Relaxed surfaces of PuNi2Si2 (I4/mmm)

Miller indices refer to the conventional cell with roughly a = 4.0 Å, c = 9.6 Å. A slab's termination, or an adsorbate's site, needn't be the most stable one. Unless it was free, the lattice is the bulk crystal's, which may come from another functional.

A (001) slab with Cl added as an adsorbate (ClNi8Pu4Si8), relaxed in RPBE with the first 12 atoms held:
21
Lattice="5.6242 0 0 0 5.6339 0 0 0 23.8085" pbc="T T F"
Si 2.812 0 6.52
Si 0 2.817 6.52
Ni 1.406 1.408 7.574
Ni 4.218 1.408 7.574
Ni 1.406 4.225 7.574
Ni 4.218 4.225 7.574
Si 0 0 8.808
Si 2.812 2.817 8.808
Pu 2.812 0 10.039
Pu 0 2.817 10.039
Si 0 0 11.27
Si 2.812 2.817 11.27
Ni 1.406 1.408 12.5
Ni 4.218 1.408 12.49
Ni 1.406 4.225 12.489
Ni 4.218 4.225 12.473
Si 5.598 2.842 13.73
Si 2.838 5.608 13.73
Pu 0.071 0.07 14.88
Pu 2.741 2.747 14.88
Cl 1.405 1.407 17.008

A (001) slab with OH added as an adsorbate (HNi8OPu4Si8, net moment 0.4 μB), relaxed in RPBE with the first 12 atoms held:
22
Lattice="5.6242 0 0 0 5.6339 0 0 0 23.8085" pbc="T T F"
Si 2.812 0 6.52
Si 0 2.817 6.52
Ni 1.406 1.408 7.574
Ni 4.218 1.408 7.574
Ni 1.406 4.225 7.574
Ni 4.218 4.225 7.574
Si 0 0 8.808
Si 2.812 2.817 8.808
Pu 2.812 0 10.039
Pu 0 2.817 10.039
Si 0 0 11.27
Si 2.812 2.817 11.27
Ni 1.41 1.411 12.489
Ni 4.214 1.411 12.491
Ni 1.41 4.222 12.489
Ni 4.214 4.223 12.49
Si 2.81 0 13.747
Si 0.001 2.818 13.742
Pu 2.816 2.816 14.814
Pu 5.619 0.002 14.926
O 5.513 0.022 17.066
H 5.436 0.029 18.029
